Relaxed point defects in CdGa2O4 (Fd-3m)

Each is one defect in a periodic cell, named by the atoms that it adds and removes. Nearby atoms may have rearranged, and its site needn't be the most stable one. Unless it was free, the lattice is the bulk crystal's, which may come from another functional.

O in place of one Cd atom (Cd11Ga24O49, charge +2), loosely relaxed in r2SCAN:
84
Lattice="-8.6135 -4.3067 4.3067 -4.3067 4.3067 8.6135 -4.3067 8.6135 -4.3067" pbc="T T T"
Ga -4.27 6.391 -2.206
O -6.233 6.652 -2.058
O -4.394 6.666 -0.24
O -6.231 8.488 -0.204
O -10.634 4.146 -0.108
Ga -6.399 6.477 -0.056
Ga -2.149 2.136 0.031
Ga -8.609 4.332 0.014
O -6.597 4.505 0.142
O -8.413 6.337 0.15
O -4.135 1.981 0.19
Cd -7.542 1.067 1.102
Cd -7.535 9.674 1.06
O -11.916 5.34 1.197
O -11.209 6.068 1.909
O -4.154 0.145 2.029
O -10.919 1.94 1.984
O -2.298 2 2.022
O -8.432 4.504 1.993
O -6.503 6.343 1.957
Ga -2.181 0.032 2.131
Ga -6.397 4.309 2.13
Ga -8.398 6.454 2.105
Ga -4.294 2.145 2.173
O -12.955 4.245 2.233
O -8.88 8.356 2.216
O -8.756 -0.2 2.335
O -6.3 2.33 2.297
O -4.427 4.151 2.3
Cd -9.719 3.255 3.183
Cd -5.416 -1.071 3.263
Cd -5.301 7.535 3.277
O -8.879 6.548 4.018
O -10.685 8.356 4.029
O -6.296 4.201 4.12
O -8.748 -2.025 4.204
O -10.6 -0.18 4.152
O -4.473 2.313 4.163
Ga -8.613 0.026 4.316
Ga -6.479 2.221 4.277
Ga -12.878 4.339 4.343
Ga -4.279 4.303 4.306
Ga -8.634 8.57 4.269
O -8.474 2.033 4.446
O -6.654 8.708 4.433
O -8.482 10.542 4.423
O -6.624 0.201 4.478
O -10.904 4.493 4.483
O -12.746 6.325 4.5
Ga -10.79 6.447 4.503
Cd -11.829 1.092 5.366
Cd -7.554 5.405 5.362
Cd -11.831 9.679 5.377
O -8.442 0.197 6.302
O -6.619 2.121 6.298
O -12.753 4.481 6.319
O -4.131 4.452 6.297
O -8.485 8.7 6.256
Ga -6.487 0.23 6.428
Ga -8.638 2.215 6.445
O -10.932 6.324 6.398
Ga -10.768 4.299 6.52
Ga -12.945 6.466 6.517
Ga -6.457 8.557 6.452
O -10.615 2.319 6.623
O -8.784 4.195 6.624
O -14.935 6.604 6.64
O -6.285 6.578 6.633
O -13.079 8.473 6.654
Cd -9.659 -1.069 7.525
Cd -5.342 3.299 7.582
Cd -9.65 7.532 7.614
O -8.748 2.31 8.451
O -10.61 4.141 8.492
O -13.098 6.627 8.498
Ga -10.743 2.135 8.634
Ga -8.616 4.301 8.636
Ga -15.089 6.431 8.62
O -10.891 0.142 8.783
O -12.73 1.98 8.79
O -6.623 4.463 8.789
O -10.901 1.99 10.627
Ga -10.776 0.013 10.781
Ga -12.887 2.116 10.78

O in place of one Cd atom (Cd11Ga24O49, charge -2), loosely relaxed in r2SCAN:
84
Lattice="-8.6135 -4.3067 4.3067 -4.3067 4.3067 8.6135 -4.3067 8.6135 -4.3067" pbc="T T T"
Ga -4.321 6.492 -2.186
Ga -6.407 8.6 -2.166
O -6.322 6.557 -2.043
O -4.482 6.548 -0.16
O -6.332 8.406 -0.154
O -10.619 4.148 -0.148
Ga -6.441 6.413 -0.059
Ga -2.08 2.132 0.009
Ga -8.681 4.309 -0.003
O -6.617 4.42 0.143
O -8.37 6.286 0.063
O -4.132 1.984 0.16
Cd -7.502 9.724 1.02
Cd -7.531 1.069 1.086
O -10.448 6.803 1.638
O -4.148 0.135 2.018
O -10.951 1.958 1.994
O -2.315 1.998 2.008
O -8.44 4.484 1.979
O -6.597 6.302 1.972
Ga -6.449 4.316 2.117
Ga -8.568 6.483 2.058
Ga -4.291 2.14 2.151
O -8.797 -0.161 2.262
O -6.296 2.338 2.27
O -13.106 4.102 2.319
O -4.449 4.155 2.302
O -8.732 8.511 2.284
O -11.272 5.972 2.518
Cd -9.788 3.324 3.146
Cd -5.424 -1.11 3.288
Cd -5.401 7.499 3.278
O -8.857 6.573 4.036
O -10.667 8.372 4.027
O -8.764 -1.988 4.134
O -10.636 -0.159 4.119
O -4.481 2.325 4.136
O -6.309 4.191 4.124
Ga -8.618 -0.031 4.269
O -6.637 0.284 4.348
Ga -6.506 2.22 4.258
Ga -12.945 4.267 4.268
Ga -4.274 4.3 4.297
Ga -10.856 6.372 4.33
Ga -8.646 8.592 4.261
O -8.514 2.056 4.422
O -6.655 8.752 4.449
O -8.5 10.57 4.444
O -10.972 4.348 4.579
O -12.872 6.24 4.58
Cd -7.598 5.402 5.341
Cd -11.839 9.616 5.344
Cd -11.819 1.076 5.377
O -8.446 0.196 6.256
O -6.617 2.054 6.273
O -4.146 4.446 6.274
O -10.934 6.277 6.318
O -8.502 8.733 6.254
Ga -6.446 0.073 6.359
Ga -8.624 2.173 6.424
O -12.788 4.414 6.361
Ga -6.488 8.588 6.434
Ga -10.803 4.266 6.508
Ga -12.964 6.411 6.509
Ga -15.077 8.605 6.523
O -8.782 4.159 6.624
O -14.948 6.592 6.644
O -6.331 6.591 6.583
O -13.063 8.417 6.607
O -10.609 2.274 6.653
Cd -9.572 -1.138 7.482
Cd -9.679 7.505 7.541
Cd -5.353 3.266 7.555
O -8.743 2.293 8.444
O -10.596 4.126 8.486
O -13.087 6.588 8.477
Ga -10.74 2.103 8.633
Ga -8.599 4.29 8.633
Ga -15.118 6.515 8.633
O -10.877 0.105 8.763
O -12.741 1.975 8.779
O -6.629 4.45 8.764
O -10.901 1.983 10.597
Ga -12.905 2.129 10.819

O in place of one Cd atom (Cd11Ga24O49, charge +1, atomic moments summing to 0.9 μB), loosely relaxed in r2SCAN:
84
Lattice="-8.6135 -4.3067 4.3067 -4.3067 4.3067 8.6135 -4.3067 8.6135 -4.3067" pbc="T T T"
Ga -4.272 6.396 -2.204
O -6.229 6.667 -2.062
O -10.609 4.146 -0.161
O -4.416 6.64 -0.226
O -6.253 8.471 -0.188
Ga -6.413 6.464 -0.053
Ga -2.11 2.152 0.018
Ga -8.646 4.319 -0.005
O -6.601 4.496 0.134
O -8.417 6.327 0.146
O -4.123 1.982 0.185
Cd -7.532 1.07 1.085
Cd -7.553 9.666 1.066
O -11.825 5.422 1.42
O -4.151 0.145 2.032
O -10.935 1.958 1.967
O -2.298 2.008 2.025
O -8.432 4.487 1.987
O -6.519 6.333 1.966
Ga -2.178 0.046 2.142
Ga -6.407 4.302 2.122
O -11.088 6.173 2.118
Ga -8.421 6.436 2.105
Ga -4.29 2.149 2.165
O -8.893 8.342 2.204
O -8.783 -0.162 2.29
O -6.295 2.325 2.289
O -12.958 4.246 2.328
O -4.435 4.151 2.301
Cd -9.721 3.244 3.177
Cd -5.422 -1.082 3.264
Cd -5.322 7.535 3.288
O -8.878 6.544 4.017
O -10.685 8.35 4.029
O -10.63 -0.151 4.126
O -6.301 4.189 4.117
O -8.763 -1.982 4.154
O -4.473 2.311 4.157
Ga -8.626 -0.007 4.294
Ga -6.48 2.209 4.274
Ga -4.28 4.306 4.309
Ga -8.645 8.581 4.26
O -8.472 2.026 4.444
Ga -12.887 4.319 4.36
O -6.678 8.726 4.414
O -8.497 10.556 4.418
O -6.627 0.198 4.469
O -10.9 4.462 4.498
O -12.749 6.305 4.507
Ga -10.793 6.423 4.472
Cd -11.83 1.092 5.377
Cd -7.559 5.4 5.351
Cd -11.813 9.68 5.37
O -8.504 8.71 6.245
O -8.453 0.195 6.3
O -6.614 2.102 6.298
O -12.749 4.458 6.326
O -4.137 4.459 6.285
Ga -6.502 0.201 6.42
Ga -8.634 2.2 6.444
O -10.914 6.306 6.379
Ga -6.467 8.572 6.432
Ga -10.76 4.292 6.514
Ga -12.94 6.457 6.505
Ga -15.077 8.627 6.491
O -10.609 2.312 6.63
O -8.771 4.181 6.622
O -14.928 6.587 6.611
O -6.312 6.597 6.602
O -13.05 8.457 6.618
Cd -9.647 -1.079 7.537
Cd -5.347 3.312 7.573
Cd -9.652 7.523 7.608
O -8.739 2.31 8.452
O -10.593 4.141 8.484
O -13.084 6.607 8.47
Ga -10.743 2.132 8.635
Ga -8.604 4.301 8.633
Ga -15.096 6.484 8.599
O -10.893 0.141 8.778
O -12.731 1.982 8.785
O -6.615 4.471 8.797
O -10.899 1.998 10.61
Ga -12.895 2.135 10.802

O in place of one Cd atom (Cd11Ga24O49, charge -1, atomic moments summing to 0.9 μB), loosely relaxed in r2SCAN:
84
Lattice="-8.6135 -4.3067 4.3067 -4.3067 4.3067 8.6135 -4.3067 8.6135 -4.3067" pbc="T T T"
Ga -4.314 6.491 -2.186
Ga -6.391 8.624 -2.165
O -6.303 6.59 -2.041
O -4.475 6.561 -0.164
O -6.314 8.42 -0.151
O -10.621 4.143 -0.15
Ga -6.445 6.43 -0.053
Ga -2.08 2.141 0.001
Ga -8.683 4.299 -0.006
O -6.624 4.443 0.146
O -8.402 6.301 0.105
O -4.126 1.981 0.167
Cd -7.531 9.692 1.042
Cd -7.521 1.067 1.074
O -10.537 6.664 1.633
O -4.132 0.141 2.019
O -10.959 1.947 1.976
O -2.296 2.004 2.01
O -8.454 4.462 1.979
O -6.592 6.301 1.982
Ga -6.437 4.303 2.115
Ga -8.533 6.435 2.082
Ga -4.277 2.14 2.152
O -8.8 -0.152 2.254
O -6.29 2.329 2.271
O -13.054 4.134 2.328
O -4.443 4.149 2.301
O -8.814 8.436 2.256
O -11.463 6.138 2.466
Cd -9.762 3.26 3.164
Cd -5.409 -1.09 3.253
Cd -5.377 7.504 3.276
O -8.901 6.531 4.024
O -10.699 8.337 4.012
O -8.765 -1.984 4.124
O -10.641 -0.153 4.108
O -4.474 2.319 4.141
O -6.309 4.185 4.117
Ga -8.627 -0.036 4.26
Ga -6.496 2.218 4.253
Ga -12.931 4.263 4.289
Ga -4.267 4.299 4.297
Ga -8.658 8.587 4.264
O -6.622 0.263 4.383
O -8.495 2.042 4.428
Ga -10.835 6.37 4.423
O -6.682 8.726 4.426
O -8.509 10.561 4.432
O -10.937 4.392 4.544
O -12.823 6.256 4.572
Cd -7.589 5.396 5.335
Cd -11.821 1.072 5.379
Cd -11.823 9.63 5.355
O -8.521 8.724 6.243
O -8.438 0.197 6.256
O -6.61 2.075 6.279
O -12.768 4.413 6.34
O -4.136 4.454 6.271
Ga -6.468 0.141 6.36
Ga -8.623 2.182 6.429
O -10.926 6.277 6.356
Ga -6.495 8.575 6.422
Ga -10.785 4.262 6.511
Ga -12.966 6.416 6.514
Ga -15.075 8.609 6.523
O -10.603 2.281 6.641
O -8.774 4.161 6.621
O -14.949 6.579 6.632
O -6.335 6.592 6.572
O -13.057 8.423 6.609
Cd -9.588 -1.113 7.502
Cd -5.345 3.292 7.558
Cd -9.667 7.518 7.574
O -8.732 2.294 8.444
O -10.589 4.12 8.483
O -13.092 6.576 8.47
Ga -10.736 2.104 8.632
Ga -8.593 4.292 8.634
Ga -15.117 6.509 8.619
O -10.875 0.113 8.765
O -12.73 1.972 8.772
O -6.618 4.46 8.775
O -10.9 1.985 10.598
Ga -12.906 2.137 10.811

O in place of one Ga atom (Cd12Ga23O49, charge +1, atomic moments summing to 1.8 μB), loosely relaxed in r2SCAN:
84
Lattice="-8.6135 -4.3067 4.3067 -4.3067 4.3067 8.6135 -4.3067 8.6135 -4.3067" pbc="T T T"
Ga -6.467 8.624 -2.129
Ga -4.305 6.47 -1.991
O -6.294 6.616 -1.934
O -10.626 4.098 -0.159
O -4.5 6.627 -0.053
O -6.334 8.47 -0.125
Ga -2.147 2.152 0.007
Ga -8.586 4.287 -0.015
Ga -6.492 6.46 0.048
O -6.596 4.459 0.148
O -8.49 6.252 0.134
O -4.145 1.991 0.157
Cd -7.523 1.038 1.093
Cd -11.853 5.339 1.075
Cd -7.543 9.731 1.116
O -4.149 0.151 1.998
O -2.309 1.998 2.002
O -10.997 2.119 1.958
O -8.47 4.415 1.951
O -6.659 6.29 2.013
O -8.871 8.319 1.97
Ga -6.46 4.298 2.148
Ga -10.739 0.007 2.151
Ga -4.305 2.153 2.155
Ga -8.659 6.395 2.152
O -8.751 -0.165 2.338
O -6.305 2.312 2.302
O -13.095 4.133 2.342
O -4.467 4.146 2.313
O -10.776 6.674 2.371
Cd -5.378 -1.084 3.218
Cd -9.674 3.219 3.23
Cd -5.455 7.521 3.265
O -8.914 6.368 4.035
O -10.406 8.848 4.128
O -8.764 -2.018 4.158
O -10.584 -0.155 4.167
O -4.469 2.312 4.155
O -6.319 4.169 4.153
Ga -8.62 -0.01 4.301
Ga -6.473 2.176 4.275
Ga -4.313 4.313 4.297
Ga -10.774 6.243 4.275
O -9.029 9.06 4.319
O -6.646 0.161 4.392
Ga -12.975 4.288 4.371
O -8.467 1.99 4.462
O -10.992 4.335 4.491
O -12.751 6.297 4.474
O -8.736 10.466 4.483
O -6.39 8.875 4.575
Cd -11.829 1.052 5.4
Cd -7.56 5.463 5.364
Cd -11.905 9.774 5.488
O -6.607 1.98 6.248
Ga -6.483 -0.008 6.327
O -8.439 0.168 6.323
O -4.14 4.444 6.308
O -10.9 6.28 6.251
Ga -8.613 2.161 6.446
O -12.783 4.459 6.355
Ga -10.778 4.258 6.485
Ga -12.895 6.438 6.46
Ga -15.08 8.589 6.46
O -10.601 2.284 6.636
O -8.759 4.154 6.609
O -6.294 6.605 6.627
O -13.076 8.425 6.594
O -8.364 8.847 6.612
O -14.909 6.589 6.657
Cd -9.676 -1.087 7.531
Cd -5.474 3.288 7.454
Cd -9.713 7.487 7.519
O -8.749 2.306 8.446
O -12.979 6.635 8.442
O -10.599 4.133 8.462
Ga -10.761 2.13 8.619
Ga -8.61 4.311 8.611
Ga -14.923 6.424 8.646
O -10.92 0.132 8.774
O -12.763 1.99 8.775
O -6.608 4.453 8.795
O -10.912 1.972 10.611
Ga -12.911 2.147 10.773

O in place of one Ga atom (Cd12Ga23O49, charge -1), loosely relaxed in r2SCAN:
84
Lattice="-8.6135 -4.3067 4.3067 -4.3067 4.3067 8.6135 -4.3067 8.6135 -4.3067" pbc="T T T"
Ga -4.265 6.473 -2.138
Ga -6.469 8.605 -2.129
O -6.273 6.612 -2.005
O -3.984 4.661 -1.745
O -10.533 4.25 -0.186
O -6.369 8.47 -0.151
Ga -8.552 4.288 -0.054
O -4.471 6.717 -0.072
Ga -2.136 2.117 0.04
O -8.401 6.214 0.014
Ga -6.435 6.445 -0.043
O -6.575 4.407 0.134
O -4.153 1.986 0.167
Cd -7.56 1.074 1.109
Cd -11.865 5.335 1.081
Cd -7.565 9.717 1.152
O -8.979 8.294 1.715
O -6.601 6.305 1.915
O -4.168 0.148 2.007
O -10.742 1.979 1.959
O -2.316 1.984 2.018
O -8.424 4.486 1.977
Ga -8.613 6.483 1.995
Ga -6.449 4.311 2.121
Ga -4.313 2.15 2.156
Ga -10.769 8.597 2.15
O -8.815 -0.18 2.288
Ga -10.792 0.007 2.292
O -6.311 2.323 2.303
O -4.454 4.162 2.31
O -13.087 4.185 2.374
O -10.565 6.425 2.376
Cd -9.691 3.322 3.235
Cd -5.392 7.482 3.188
Cd -5.382 -1.051 3.308
O -8.412 6.804 4.029
O -10.854 8.336 4.028
O -4.476 2.328 4.15
O -6.318 4.183 4.134
O -8.741 -2.027 4.15
O -10.529 -0.201 4.277
Ga -8.618 0.009 4.305
Ga -6.484 2.172 4.297
Ga -12.993 4.323 4.34
Ga -4.313 4.308 4.308
Ga -10.951 6.491 4.268
O -8.191 8.227 4.293
O -6.721 0.204 4.362
O -8.492 2.056 4.473
O -10.942 4.502 4.492
O -12.898 6.274 4.492
O -6.755 8.508 4.554
O -8.326 10.885 4.599
Cd -11.864 1.073 5.326
Cd -11.771 9.685 5.348
Cd -7.514 5.379 5.429
O -8.461 0.167 6.279
O -6.625 2.011 6.287
O -4.157 4.458 6.309
O -10.943 6.322 6.261
O -12.786 4.488 6.358
Ga -8.627 2.16 6.452
Ga -10.783 4.317 6.464
Ga -12.963 6.463 6.473
O -10.636 2.317 6.617
O -8.79 4.176 6.617
O -13.063 8.433 6.559
O -14.954 6.629 6.673
O -6.324 6.599 6.689
Cd -9.656 7.505 7.439
Cd -9.702 -1.035 7.508
Cd -5.36 3.154 7.565
O -8.772 2.316 8.454
O -10.624 4.17 8.461
O -13.089 6.599 8.451
Ga -10.773 2.172 8.617
Ga -8.615 4.305 8.633
Ga -15.096 6.614 8.659
O -10.928 0.172 8.772
O -12.781 2.003 8.781
O -6.614 4.433 8.785
O -10.92 2.031 10.609
Ga -10.754 0.044 10.761
Ga -12.927 2.141 10.787

O in place of one Ga atom (Cd12Ga23O49, charge -3), loosely relaxed in r2SCAN:
84
Lattice="-8.6135 -4.3067 4.3067 -4.3067 4.3067 8.6135 -4.3067 8.6135 -4.3067" pbc="T T T"
Ga -4.229 6.548 -2.088
O -6.283 6.71 -1.962
O -3.875 4.746 -1.696
O -10.458 4.243 -0.239
Ga -8.51 4.304 -0.092
O -6.432 8.511 -0.104
Ga -2.15 2.154 -0.03
Ga -6.471 6.488 0.007
O -4.547 6.723 -0.023
O -4.176 2.022 0.08
O -6.522 4.467 0.078
O -8.42 6.267 0.076
Cd -11.907 5.147 0.991
Cd -7.561 1.072 1.05
Cd -7.63 9.7 1.239
O -8.38 4.387 1.861
O -4.179 0.167 1.954
O -2.34 2.014 1.974
O -6.64 6.282 1.999
O -10.729 2.169 2.101
Ga -4.321 2.165 2.098
Ga -6.434 4.303 2.092
Ga -8.674 6.39 2.12
O -8.888 8.274 2.087
Ga -10.74 8.502 2.091
Ga -2.174 0.036 2.184
Ga -10.69 0.136 2.197
O -10.736 6.488 2.201
O -8.68 -0.185 2.349
O -6.294 2.3 2.286
O -4.448 4.155 2.287
O -13.147 4.266 2.453
Cd -5.366 -1.1 3.221
Cd -9.547 3.429 3.339
Cd -5.557 7.552 3.311
O -8.962 6.053 3.97
O -10.976 8.213 4.039
O -8.74 -2.073 4.128
O -4.455 2.302 4.134
O -6.306 4.15 4.142
Ga -10.816 6.28 4.234
O -10.472 -0.198 4.25
Ga -8.56 -0.044 4.313
Ga -6.444 2.151 4.295
Ga -4.314 4.297 4.295
O -6.614 0.153 4.401
Ga -13.05 4.319 4.41
O -8.42 2 4.475
O -11.07 4.326 4.516
O -12.846 6.254 4.504
O -6.353 8.948 4.625
O -8.237 11.188 4.686
O -9.878 8.7 5
Cd -11.87 1.052 5.234
Cd -7.536 5.484 5.377
Cd -11.807 9.795 5.42
O -8.432 0.131 6.288
O -6.584 1.946 6.302
O -4.154 4.432 6.294
O -10.934 6.204 6.276
Ga -8.597 2.124 6.448
O -12.833 4.444 6.402
Ga -15.044 8.598 6.438
Ga -10.816 4.245 6.462
Ga -12.915 6.438 6.465
O -13.028 8.436 6.515
O -10.617 2.247 6.598
O -8.767 4.124 6.582
O -14.913 6.63 6.642
O -6.285 6.655 6.606
Cd -9.655 7.615 7.203
Cd -9.663 -1.103 7.514
Cd -5.354 3.094 7.582
O -8.763 2.302 8.43
O -10.614 4.12 8.448
O -12.981 6.66 8.408
Ga -10.778 2.13 8.581
Ga -8.612 4.33 8.565
O -10.922 0.135 8.743
O -6.62 4.462 8.741
Ga -15.01 6.526 8.701
O -12.781 1.987 8.752
O -10.904 1.985 10.567
Ga -12.912 2.13 10.761

O in place of one Ga atom (Cd12Ga23O49, charge -5), loosely relaxed in r2SCAN:
84
Lattice="-8.6135 -4.3067 4.3067 -4.3067 4.3067 8.6135 -4.3067 8.6135 -4.3067" pbc="T T T"
Ga -6.475 8.605 -2.121
O -6.236 6.638 -2.042
Ga -4.209 6.58 -2.033
O -3.791 4.863 -1.435
O -10.466 4.26 -0.243
O -6.504 8.437 -0.156
Ga -8.498 4.308 -0.134
Ga -2.082 2.127 -0.02
O -8.307 6.25 -0.035
Ga -6.422 6.464 -0.046
O -4.53 6.806 0.048
O -4.097 1.975 0.126
O -6.463 4.469 0.094
Cd -7.496 1.1 1.03
Cd -11.931 5.146 1.027
Cd -7.583 9.705 1.19
O -10.499 6.624 1.463
O -8.348 4.366 1.789
O -4.158 0.146 1.974
O -2.271 2.008 1.99
O -6.643 6.306 1.988
Ga -8.671 6.453 1.974
O -10.717 2.247 2.116
Ga -4.253 2.163 2.121
Ga -6.42 4.331 2.069
Ga -10.707 0.156 2.224
O -6.233 2.34 2.245
O -8.879 8.377 2.183
O -8.685 -0.17 2.281
O -4.398 4.178 2.268
O -13.138 4.29 2.499
Cd -5.385 -1.135 3.281
Cd -9.634 3.638 3.347
Cd -5.631 7.528 3.395
O -11.543 7.835 3.606
O -8.999 5.939 3.785
O -8.715 -2.086 4.064
O -4.432 2.338 4.124
O -6.276 4.215 4.116
O -10.431 -0.232 4.223
Ga -8.546 0.04 4.207
O -6.617 0.289 4.271
Ga -6.447 2.233 4.253
Ga -4.265 4.321 4.265
O -8.42 2.161 4.377
Ga -13.068 4.382 4.482
O -11.107 4.563 4.596
Ga -10.533 6.638 4.63
O -13.317 6.182 4.74
O -6.444 8.956 4.676
O -8.29 11.161 4.728
Cd -11.816 1.065 5.206
Cd -11.461 9.463 5.207
Cd -7.58 5.552 5.309
O -9.695 8.131 5.335
O -8.538 0.264 6.082
Ga -6.471 -0.166 6.289
O -6.584 1.975 6.258
O -4.146 4.43 6.263
Ga -8.58 2.182 6.389
Ga -15.011 8.595 6.435
Ga -10.869 4.256 6.527
O -12.859 4.365 6.53
O -11.041 6.172 6.542
O -13.003 8.44 6.507
O -10.598 2.287 6.598
O -8.742 4.174 6.593
Ga -13.005 6.397 6.555
O -6.298 6.64 6.582
O -15.032 6.641 6.759
Cd -9.531 7.566 7.394
Cd -9.479 -1.075 7.491
Cd -5.318 3.074 7.533
O -8.647 2.236 8.43
O -10.542 4.071 8.515
O -13.043 6.648 8.468
Ga -10.683 2.097 8.597
Ga -8.545 4.26 8.59
O -10.877 0.131 8.721
O -12.748 1.995 8.741
O -6.56 4.435 8.746
Ga -15.048 6.555 8.747
O -10.89 1.978 10.563
Ga -12.902 2.12 10.727

O in place of one Ga atom (Cd12Ga23O49, charge -2, atomic moments summing to 0.9 μB), loosely relaxed in r2SCAN:
84
Lattice="-8.6135 -4.3067 4.3067 -4.3067 4.3067 8.6135 -4.3067 8.6135 -4.3067" pbc="T T T"
Ga -4.21 6.546 -2.087
O -6.277 6.67 -1.981
O -3.933 4.707 -1.765
O -10.472 4.234 -0.233
Ga -8.523 4.302 -0.073
O -6.422 8.505 -0.117
Ga -2.144 2.136 -0.016
Ga -6.47 6.484 0.01
O -4.543 6.719 -0.033
O -4.167 2.006 0.114
O -6.534 4.472 0.091
O -8.427 6.274 0.086
Cd -11.894 5.174 1.005
Cd -7.572 1.064 1.061
Cd -7.622 9.696 1.225
O -8.391 4.404 1.874
O -4.174 0.151 1.961
O -2.337 2.002 1.982
O -6.638 6.295 2.002
O -10.759 2.14 2.116
Ga -4.321 2.158 2.122
Ga -6.437 4.309 2.1
Ga -8.66 6.418 2.13
O -8.921 8.3 2.091
Ga -2.171 0.025 2.176
Ga -10.718 0.104 2.187
O -10.778 6.552 2.247
O -6.299 2.304 2.283
O -4.45 4.153 2.291
O -8.703 -0.19 2.351
O -13.141 4.253 2.442
Cd -5.372 -1.108 3.21
Cd -9.55 3.402 3.327
Cd -5.53 7.56 3.301
O -8.96 6.099 3.972
O -8.745 -2.068 4.135
O -4.464 2.3 4.141
O -6.313 4.156 4.141
O -10.5 -0.204 4.25
Ga -10.806 6.24 4.235
O -10.851 8.278 4.155
Ga -8.592 -0.035 4.304
Ga -6.456 2.169 4.283
Ga -4.319 4.298 4.297
O -6.638 0.161 4.36
Ga -13.04 4.322 4.402
O -8.429 1.998 4.484
O -11.058 4.32 4.521
O -12.802 6.28 4.494
O -6.359 8.929 4.622
O -8.251 11.115 4.671
O -9.678 8.738 4.761
Cd -11.872 1.061 5.258
Cd -7.538 5.476 5.374
Cd -11.871 9.832 5.451
Ga -6.457 -0.096 6.292
O -8.42 0.132 6.304
O -6.581 1.941 6.3
O -4.157 4.436 6.294
O -10.905 6.241 6.273
Ga -8.596 2.136 6.448
O -12.816 4.463 6.391
Ga -15.057 8.595 6.438
Ga -10.805 4.252 6.473
Ga -12.909 6.444 6.47
O -13.025 8.435 6.523
O -10.616 2.254 6.601
O -8.764 4.133 6.589
O -14.908 6.628 6.629
O -6.298 6.639 6.621
Cd -9.642 7.554 7.344
Cd -9.677 -1.108 7.513
Cd -5.349 3.117 7.568
O -8.77 2.303 8.423
O -12.986 6.659 8.412
O -10.617 4.124 8.451
Ga -10.796 2.129 8.578
Ga -8.611 4.326 8.572
O -10.924 0.133 8.74
O -6.618 4.444 8.747
Ga -15.022 6.5 8.694
O -12.786 1.987 8.751
O -10.908 1.981 10.565
Ga -12.919 2.13 10.764

O in place of one Ga atom (Cd12Ga23O49, charge -4, atomic moments summing to 0.9 μB), loosely relaxed in r2SCAN:
84
Lattice="-8.6135 -4.3067 4.3067 -4.3067 4.3067 8.6135 -4.3067 8.6135 -4.3067" pbc="T T T"
Ga -4.222 6.548 -2.068
Ga -6.439 8.646 -2.115
O -6.259 6.683 -1.995
O -3.885 4.741 -1.659
O -10.488 4.226 -0.24
Ga -8.524 4.321 -0.099
O -6.408 8.492 -0.114
Ga -2.092 2.151 -0.024
O -8.373 6.284 0.031
Ga -6.445 6.491 -0.008
O -4.514 6.735 -0.009
O -4.1 1.994 0.121
O -6.51 4.486 0.097
Cd -7.505 1.096 1.032
Cd -11.933 5.17 0.985
Cd -7.609 9.69 1.207
O -8.366 4.39 1.833
O -10.607 6.556 1.838
O -4.125 0.175 1.979
O -2.258 2.035 1.995
O -6.649 6.304 1.993
O -10.761 2.182 2.112
Ga -4.252 2.179 2.118
Ga -6.428 4.327 2.084
Ga -8.7 6.436 2.056
Ga -10.713 0.121 2.178
O -8.887 8.355 2.155
O -8.686 -0.178 2.274
O -6.24 2.331 2.251
O -4.412 4.177 2.269
O -13.108 4.261 2.473
Cd -5.356 -1.102 3.216
Cd -9.632 3.559 3.313
Cd -5.577 7.52 3.36
O -11.469 8.128 3.718
O -9.009 6.005 3.894
O -8.724 -2.052 4.07
O -4.428 2.326 4.123
O -6.271 4.193 4.117
O -10.48 -0.197 4.172
Ga -8.565 0.029 4.207
O -6.609 0.226 4.308
Ga -6.439 2.201 4.252
Ga -4.263 4.308 4.269
O -8.413 2.106 4.371
Ga -13.001 4.338 4.454
Ga -10.696 6.577 4.531
O -11.052 4.444 4.596
O -12.923 6.219 4.649
O -6.417 8.937 4.624
O -8.298 11.112 4.683
Cd -11.807 1.065 5.235
Cd -7.565 5.509 5.326
O -9.84 8.242 5.259
Cd -11.593 9.629 5.305
O -8.552 0.227 6.09
O -6.595 1.971 6.243
Ga -6.467 -0.13 6.303
O -4.133 4.427 6.268
Ga -8.587 2.156 6.391
Ga -15.011 8.592 6.43
Ga -10.824 4.242 6.517
O -12.839 4.386 6.477
O -10.978 6.169 6.5
Ga -12.958 6.402 6.543
O -13.008 8.444 6.537
O -10.596 2.273 6.611
O -8.738 4.147 6.601
O -6.282 6.63 6.575
O -14.947 6.623 6.679
Cd -9.605 7.558 7.395
Cd -9.463 -1.073 7.525
Cd -5.345 3.094 7.529
O -8.683 2.279 8.431
O -10.551 4.087 8.506
O -13.03 6.657 8.465
Ga -10.697 2.104 8.597
Ga -8.55 4.288 8.59
O -10.87 0.121 8.729
O -12.733 1.983 8.735
Ga -15.051 6.525 8.715
O -6.559 4.46 8.752
O -10.885 1.974 10.569
Ga -12.896 2.123 10.724
